Relaxed structures: Fm-3m NbN(100) on P4/mmm BaNb4O6(001)

9 cells of NbN(100) on 5 of BaNb4O6(001), with [01-1] along [120]; the film is strained by +0.1% and +0.1% in the plane and +0.2% along its normal. The learned potential PET-MAD placed the film on the substrate, for up to three pairs of terminations. DFT then relaxed up to 6 Å on each side of the interface, with the rest of the substrate held and the rest of the film rigid, and the same atoms of each slab alone.

The interface (10 Ba, 54 N, 94 Nb and 60 O atoms), relaxed in r2SCAN+rVV10:
218
Lattice="4.1809 8.3617 0 -8.3617 4.1809 0 0 0 40.96" pbc="T T F"
O -2.095 2.09 6.513
O -6.276 6.27 6.513
O -2.095 6.27 6.513
O 2.086 6.27 6.513
O -2.095 10.451 6.513
Ba -8.36 4.182 6.62
Ba -4.179 4.182 6.62
Ba 0.002 4.182 6.62
Ba -4.179 8.363 6.62
Ba 0.002 8.363 6.62
O -4.181 2.092 8.459
O 0 2.092 8.459
O -6.273 4.18 8.459
O -2.092 4.18 8.459
O 2.088 4.18 8.459
O -4.181 6.273 8.459
O 0 6.273 8.459
O -2.092 8.361 8.459
O 2.088 8.361 8.459
O -4.181 10.454 8.459
Nb -2.09 2.091 8.553
Nb -6.271 6.272 8.553
Nb -2.09 6.272 8.553
Nb 2.091 6.272 8.553
Nb -2.09 10.453 8.553
Nb -0.002 2.088 10.591
Nb -6.269 4.183 10.592
O -4.181 4.178 10.567
Nb -2.089 4.183 10.592
O -0.001 4.178 10.567
Nb 2.092 4.183 10.592
Nb -4.183 6.269 10.591
Nb -0.002 6.269 10.591
O -4.181 8.359 10.567
Nb -2.089 8.364 10.592
O -0.001 8.359 10.567
Nb 2.092 8.364 10.592
O 4.18 8.359 10.567
Nb -4.183 10.45 10.591
Nb -0.002 10.45 10.591
Nb -2.09 2.09 12.606
Nb -6.271 6.271 12.606
Nb -2.09 6.271 12.606
Nb 2.09 6.271 12.606
Nb -2.09 10.452 12.606
O -4.181 2.09 12.698
O 0 2.09 12.698
O -6.271 4.181 12.698
O -2.09 4.181 12.698
O 2.09 4.181 12.698
O -4.181 6.271 12.698
O 0 6.271 12.698
O -2.09 8.362 12.698
O 2.09 8.362 12.698
O -4.181 10.452 12.698
Ba 0 0 14.685
O -2.09 2.09 14.685
Ba -4.181 4.181 14.685
Ba 0 4.181 14.685
O -6.271 6.271 14.685
O -2.09 6.271 14.685
O 2.09 6.271 14.685
Ba -4.181 8.362 14.685
Ba 0 8.362 14.685
O -2.09 10.452 14.685
O -6.261 4.185 16.648
O -4.179 6.268 16.644
O -2.087 8.355 16.639
O 2.095 8.363 16.645
O -4.183 10.453 16.634
O -4.172 2.086 16.661
O 0.001 2.107 16.714
O -2.075 4.179 16.72
O 2.075 4.181 16.706
O 0 6.254 16.709
Nb -2.085 10.451 16.746
Nb -2.084 2.095 16.768
Nb -6.274 6.277 16.764
Nb -2.086 6.264 16.763
Nb 2.085 6.267 16.759
O -8.353 4.196 18.742
Nb -4.18 6.27 18.748
O -0.002 8.348 18.747
O -4.195 8.364 18.735
Nb 2.095 8.351 18.749
Nb 0.02 2.092 18.838
Nb -6.267 4.183 18.773
O -4.166 4.173 18.752
Nb -2.091 4.168 18.849
O -0.001 4.181 18.834
Nb 2.09 4.196 18.834
Nb -0.005 6.271 18.839
Nb -2.1 8.358 18.755
Nb 0.009 10.442 18.781
Nb -4.175 10.458 18.756
Nb -2.076 10.425 20.748
Nb -2.049 2.026 20.814
O -6.136 4.185 20.798
Nb -2.182 6.232 20.83
Nb -6.213 6.315 20.822
O -4.2 6.283 20.811
Nb 2.046 6.354 20.83
O -2.221 8.342 20.792
O 2.169 8.367 20.812
O 0.024 10.272 20.836
O -4.179 10.549 20.773
O 2.125 4.269 20.944
O -0.087 6.327 20.941
O 0.071 2.079 20.97
O -2.136 4.11 20.976
N -1.7 1.623 23.039
N -2.78 5.823 23.073
N -5.763 6.859 23.076
N 1.441 6.995 23.064
N -0.044 4.283 23.159
Nb 0.392 2.124 23.33
Nb 2.099 4.732 23.325
Nb -0.578 6.434 23.331
N -4.341 2.908 23.443
Nb -2.162 3.787 23.369
N -7.11 4.276 23.354
Nb -4.824 5.001 23.417
Nb -3.67 7.729 23.442
Nb 3.291 7.908 23.401
N -1.526 8.488 23.442
Nb 0.558 9.095 23.417
N -4.297 9.86 23.412
Nb -2.313 10.625 23.532
Nb -1.434 1.444 25.323
Nb 1.176 7.125 25.329
Nb -0.177 4.28 25.395
Nb -2.964 5.58 25.369
Nb -5.646 7.147 25.354
N 0.642 2.237 25.487
N -2.235 3.497 25.524
Nb -7.191 4.291 25.542
N -5.12 5.036 25.488
N 1.879 5.038 25.464
N -0.898 6.334 25.503
N 3.304 7.638 25.482
N -3.473 7.708 25.525
N 0.635 9.285 25.498
Nb -4.354 2.976 25.599
Nb -1.38 8.426 25.574
Nb -4.367 9.713 25.592
N -2.25 10.503 25.582
N -1.598 1.425 27.572
N -0.012 4.456 27.642
N -5.774 6.947 27.594
N 1.369 6.973 27.584
Nb 0.439 2.308 27.732
Nb -1.999 3.514 27.726
N -7.129 4.433 27.729
Nb -4.989 4.845 27.696
Nb 2.155 4.926 27.715
N -2.895 5.667 27.661
Nb -0.756 6.536 27.744
Nb -3.781 7.838 27.708
Nb 3.364 7.837 27.694
N -1.687 8.561 27.741
Nb 0.496 8.975 27.701
N -4.163 10.003 27.739
Nb -2.08 10.748 27.685
N -4.087 2.794 27.76
Nb -1.514 1.5 29.864
N 0.577 2.196 29.864
Nb -4.301 2.893 29.864
N -2.211 3.59 29.864
Nb -7.088 4.287 29.864
Nb -0.12 4.287 29.864
N -4.998 4.984 29.864
N 1.97 4.984 29.864
Nb -2.908 5.681 29.864
N -0.817 6.377 29.864
Nb -5.695 7.074 29.864
Nb 1.273 7.074 29.864
N -3.604 7.771 29.864
N 3.364 7.771 29.864
Nb -1.514 8.468 29.864
N 0.577 9.165 29.864
Nb -4.301 9.861 29.864
N -2.211 10.558 29.864
N -1.508 1.506 32.027
N -4.295 2.899 32.027
N -7.082 4.293 32.027
N -0.114 4.293 32.027
N -2.901 5.686 32.027
N -5.688 7.08 32.027
N 1.28 7.08 32.027
N -1.508 8.474 32.027
N -4.295 9.867 32.027
Nb 0.583 2.204 32.215
Nb -2.205 3.597 32.215
Nb -4.992 4.991 32.215
Nb 1.976 4.991 32.215
Nb -0.811 6.385 32.215
Nb -3.598 7.778 32.215
Nb 3.37 7.778 32.215
Nb 0.583 9.172 32.215
Nb -2.205 10.565 32.215
Nb -1.512 1.502 34.137
Nb -4.3 2.896 34.137
Nb -7.087 4.29 34.137
Nb -0.119 4.29 34.137
Nb -2.906 5.683 34.137
Nb -5.693 7.077 34.137
Nb 1.275 7.077 34.137
Nb -1.512 8.47 34.137
Nb -4.3 9.864 34.137
N 0.58 2.199 34.413
N -2.208 3.592 34.413
N -4.995 4.986 34.413
N 1.973 4.986 34.413
N -0.814 6.379 34.413
N -3.601 7.773 34.413
N 3.367 7.773 34.413
N 0.58 9.167 34.413
N -2.208 10.56 34.413

The strained slab of Fm-3m NbN(100) alone (54 N and 54 Nb atoms), relaxed in r2SCAN+rVV10:
108
Lattice="4.1809 8.3617 0 -8.3617 4.1809 0 0 0 25.6" pbc="T T F"
N -1.535 1.64 7.054
N -4.322 3.034 7.059
N -7.109 4.425 7.061
N -0.142 4.428 7.058
N -2.928 5.819 7.059
N -5.716 7.214 7.055
N 1.253 7.212 7.06
N -1.535 8.608 7.055
N -4.323 10.002 7.061
Nb 0.549 2.34 7.402
Nb -2.231 3.732 7.401
Nb -5.024 5.135 7.402
Nb 1.949 5.123 7.402
Nb -0.841 6.529 7.402
Nb -3.63 7.913 7.403
Nb 3.338 7.922 7.403
Nb 0.551 9.308 7.402
Nb -2.23 10.699 7.402
Nb -4.29 2.936 9.349
Nb -0.108 4.329 9.348
Nb -4.288 9.904 9.35
Nb -1.498 1.54 9.35
Nb -7.076 4.325 9.352
Nb -2.896 5.72 9.351
Nb -5.679 7.117 9.351
Nb 1.284 7.114 9.351
Nb -1.499 8.509 9.351
N 0.595 2.232 9.53
N -2.195 3.623 9.529
N -4.984 5.019 9.53
N 1.986 5.017 9.53
N -0.804 6.411 9.53
N -3.587 7.806 9.531
N 3.377 7.805 9.531
N 0.594 9.2 9.53
N -2.195 10.591 9.531
N -1.527 1.624 11.596
N -4.315 3.018 11.596
N -7.103 4.411 11.597
N -0.135 4.412 11.595
N -2.922 5.804 11.597
N -5.708 7.198 11.596
N 1.258 7.198 11.597
N -1.527 8.592 11.596
N -4.316 9.986 11.597
Nb 0.553 2.345 11.839
Nb -2.229 3.739 11.839
Nb -5.02 5.131 11.839
Nb 1.95 5.133 11.839
Nb -0.84 6.524 11.838
Nb -3.627 7.92 11.839
Nb 3.341 7.918 11.839
Nb 0.554 9.314 11.839
Nb -2.229 10.707 11.839
Nb -1.404 1.233 13.898
N 0.686 1.93 13.898
Nb -4.191 2.627 13.898
N -2.101 3.324 13.898
Nb -6.979 4.021 13.898
Nb -0.01 4.021 13.898
N -4.888 4.718 13.898
N 2.08 4.718 13.898
Nb -2.798 5.414 13.898
N -0.707 6.111 13.898
Nb -5.585 6.808 13.898
Nb 1.383 6.808 13.898
N -3.494 7.505 13.898
N 3.474 7.505 13.898
Nb -1.404 8.201 13.898
N 0.686 8.898 13.898
Nb -4.191 9.595 13.898
N -2.101 10.292 13.898
N -1.398 1.239 16.061
N -4.185 2.633 16.061
N -6.972 4.027 16.061
N -0.004 4.027 16.061
N -2.791 5.42 16.061
N -5.578 6.814 16.061
N 1.39 6.814 16.061
N -1.398 8.207 16.061
N -4.185 9.601 16.061
Nb 0.693 1.938 16.249
Nb -2.095 3.331 16.249
Nb -4.882 4.725 16.249
Nb 2.086 4.725 16.249
Nb -0.701 6.118 16.249
Nb -3.488 7.512 16.249
Nb 3.48 7.512 16.249
Nb 0.693 8.906 16.249
Nb -2.095 10.299 16.249
Nb -1.402 1.236 18.171
Nb -4.19 2.63 18.171
Nb -6.977 4.024 18.171
Nb -0.009 4.024 18.171
Nb -2.796 5.417 18.171
Nb -5.583 6.811 18.171
Nb 1.385 6.811 18.171
Nb -1.402 8.204 18.171
Nb -4.19 9.598 18.171
N 0.689 1.933 18.447
N -2.098 3.326 18.447
N -4.885 4.72 18.447
N 2.083 4.72 18.447
N -0.704 6.113 18.447
N -3.491 7.507 18.447
N 3.477 7.507 18.447
N 0.689 8.901 18.447
N -2.098 10.294 18.447

The interface (10 Ba, 54 N, 94 Nb and 60 O atoms), relaxed in r2SCAN+rVV10:
218
Lattice="4.1809 8.3617 0 -8.3617 4.1809 0 0 0 43.2" pbc="T T F"
O 0 2.088 7.35
O -6.273 4.181 7.347
O -2.092 4.181 7.347
O 2.089 4.181 7.347
O -4.181 6.269 7.35
O 0 6.269 7.35
O -2.092 8.362 7.347
O 2.089 8.362 7.347
O -4.181 10.45 7.35
O 0 10.45 7.35
Nb -2.084 2.096 7.469
Nb -6.265 6.277 7.469
Nb -2.084 6.277 7.469
Nb 2.097 6.277 7.469
Nb -2.084 10.458 7.469
Nb 0.002 2.088 9.403
Nb -6.268 4.172 9.404
Nb -2.087 4.172 9.404
Nb -4.179 6.269 9.403
Nb 0.002 6.269 9.403
Nb -6.268 8.353 9.404
Nb -2.087 8.353 9.404
Nb 2.094 8.353 9.404
Nb -4.179 10.45 9.403
Nb 0.002 10.45 9.403
O -4.178 4.178 9.509
O 0.003 4.178 9.509
O -4.178 8.359 9.509
O 0.003 8.359 9.509
O -4.178 12.54 9.509
Nb -2.089 2.09 11.49
Nb -6.27 6.271 11.49
Nb -2.089 6.271 11.49
Nb 2.092 6.271 11.49
Nb -2.089 10.452 11.49
O 0 2.087 11.561
O -6.27 4.18 11.562
O -2.089 4.18 11.562
O -4.181 6.268 11.561
O 0 6.268 11.561
O -6.27 8.361 11.562
O -2.089 8.361 11.562
O 2.091 8.361 11.562
O -4.181 10.448 11.561
O 0 10.448 11.561
Ba 0 0 13.538
O -2.09 2.09 13.538
Ba -4.181 4.181 13.538
Ba 0 4.181 13.538
O -6.271 6.271 13.538
O -2.09 6.271 13.538
O 2.09 6.271 13.538
Ba -4.181 8.362 13.538
Ba 0 8.362 13.538
O -2.09 10.452 13.538
O -4.181 2.09 15.524
O 0 2.09 15.524
O -6.271 4.181 15.524
O -2.09 4.181 15.524
O 2.09 4.181 15.524
O -4.181 6.271 15.524
O 0 6.271 15.524
O -2.09 8.362 15.524
O 2.09 8.362 15.524
O -4.181 10.452 15.524
Nb -2.09 2.09 15.616
Nb -6.271 6.271 15.616
Nb -2.09 6.271 15.616
Nb 2.09 6.271 15.616
Nb -2.09 10.452 15.616
Nb -0.002 2.089 17.618
Nb -6.274 4.171 17.635
O -4.182 4.182 17.641
Nb -2.089 4.185 17.622
O 0.001 4.18 17.638
Nb 2.092 4.186 17.619
Nb -4.178 6.271 17.623
Nb 0.004 6.27 17.625
O -4.178 8.362 17.641
Nb -2.087 8.369 17.645
O 0.001 8.363 17.644
Nb 2.09 8.357 17.629
O 4.179 8.359 17.641
Nb -4.177 10.45 17.647
Nb -0.009 10.454 17.638
Nb -2.106 2.09 19.681
O -0.012 2.084 19.728
O -6.27 4.173 19.749
O -2.096 4.193 19.727
Nb -6.271 6.262 19.666
Nb -2.074 6.29 19.697
O 0.021 6.276 19.72
Nb 2.102 6.252 19.699
O -6.265 8.343 19.716
Nb -2.099 10.461 19.658
O -4.17 6.276 19.759
O 2.098 8.347 19.767
O -2.099 8.384 19.773
O -0.023 10.447 19.751
O -4.173 10.457 19.779
Ba -0.014 4.212 21.54
Ba -4.131 4.138 21.587
Ba -8.28 4.29 21.593
Ba 0.011 8.295 21.582
Ba -4.321 8.361 21.591
O -2.187 2.155 21.669
O -6.334 6.241 21.679
O -1.882 6.319 21.697
O 2.078 6.029 21.765
O -2.116 10.657 22.122
Nb -2.098 10.618 24.13
N -1.362 8.672 24.194
N -4.279 3.168 24.29
N -0.078 4.579 24.298
N -5.597 7.449 24.326
N 1.253 7.407 24.297
N -4.196 10.098 24.284
N -1.334 1.742 24.416
N -7.055 4.524 24.361
N -2.956 5.828 24.357
Nb 2.034 5.433 24.491
Nb -0.953 6.617 24.55
Nb 0.709 2.534 24.631
Nb -2.177 3.753 24.64
Nb -5.074 5.371 24.637
Nb 0.792 9.499 24.642
Nb -3.447 7.972 24.674
Nb 3.393 7.986 24.695
Nb -4.199 3.081 26.529
Nb -0.001 4.485 26.535
Nb -1.532 8.705 26.502
Nb -4.298 10.165 26.545
N -2.152 10.807 26.541
Nb -6.979 4.537 26.579
Nb -2.804 5.987 26.633
Nb -5.725 7.226 26.581
Nb 1.378 7.263 26.563
Nb -1.57 1.79 26.681
N 0.518 2.38 26.732
N -2.123 3.929 26.723
N 2.044 5.145 26.664
N -4.847 5.161 26.701
N -0.678 6.593 26.654
N -3.675 8.057 26.708
N 3.452 8.114 26.736
N 0.551 9.29 26.691
N -1.363 8.805 28.743
N -4.355 3.241 28.766
N -7.152 4.408 28.798
N -2.944 5.751 28.827
N 1.16 7.392 28.793
N -5.556 7.469 28.803
N -4.136 9.987 28.775
N -1.308 1.64 28.85
Nb 0.811 2.343 28.912
Nb -2.256 3.647 28.901
N -0.061 4.519 28.864
Nb -5.135 5.314 28.9
Nb 2.109 5.392 28.9
Nb -0.935 6.699 28.89
Nb 3.306 7.811 28.904
Nb -3.369 7.914 28.891
Nb 0.698 9.573 28.893
Nb -2.147 10.793 28.885
Nb -1.47 1.728 31.023
N 0.62 2.425 31.023
Nb -4.257 3.121 31.023
N -2.167 3.818 31.023
Nb -7.045 4.515 31.023
Nb -0.076 4.515 31.023
N -4.954 5.212 31.023
N 2.014 5.212 31.023
Nb -2.864 5.909 31.023
N -0.773 6.606 31.023
Nb -5.651 7.302 31.023
Nb 1.317 7.302 31.023
N -3.561 7.999 31.023
N 3.408 7.999 31.023
Nb -1.47 8.696 31.023
N 0.62 9.393 31.023
Nb -4.257 10.089 31.023
N -2.167 10.786 31.023
N -1.464 1.734 33.186
N -4.251 3.127 33.186
N -7.038 4.521 33.186
N -0.07 4.521 33.186
N -2.857 5.915 33.186
N -5.644 7.308 33.186
N 1.324 7.308 33.186
N -1.464 8.702 33.186
N -4.251 10.095 33.186
Nb 0.627 2.432 33.374
Nb -2.161 3.825 33.374
Nb -4.948 5.219 33.374
Nb 2.02 5.219 33.374
Nb -0.767 6.613 33.374
Nb -3.554 8.006 33.374
Nb 3.414 8.006 33.374
Nb 0.627 9.4 33.374
Nb -2.161 10.793 33.374
Nb -1.468 1.731 35.296
Nb -4.256 3.124 35.296
Nb -7.043 4.518 35.296
Nb -0.075 4.518 35.296
Nb -2.862 5.911 35.296
Nb -5.649 7.305 35.296
Nb 1.319 7.305 35.296
Nb -1.469 8.699 35.296
Nb -4.256 10.092 35.296
N 0.624 2.427 35.572
N -2.164 3.821 35.572
N -4.951 5.214 35.572
N 2.017 5.214 35.572
N -0.77 6.608 35.572
N -3.557 8.001 35.572
N 3.411 8.001 35.572
N 0.623 9.395 35.572
N -2.164 10.789 35.572
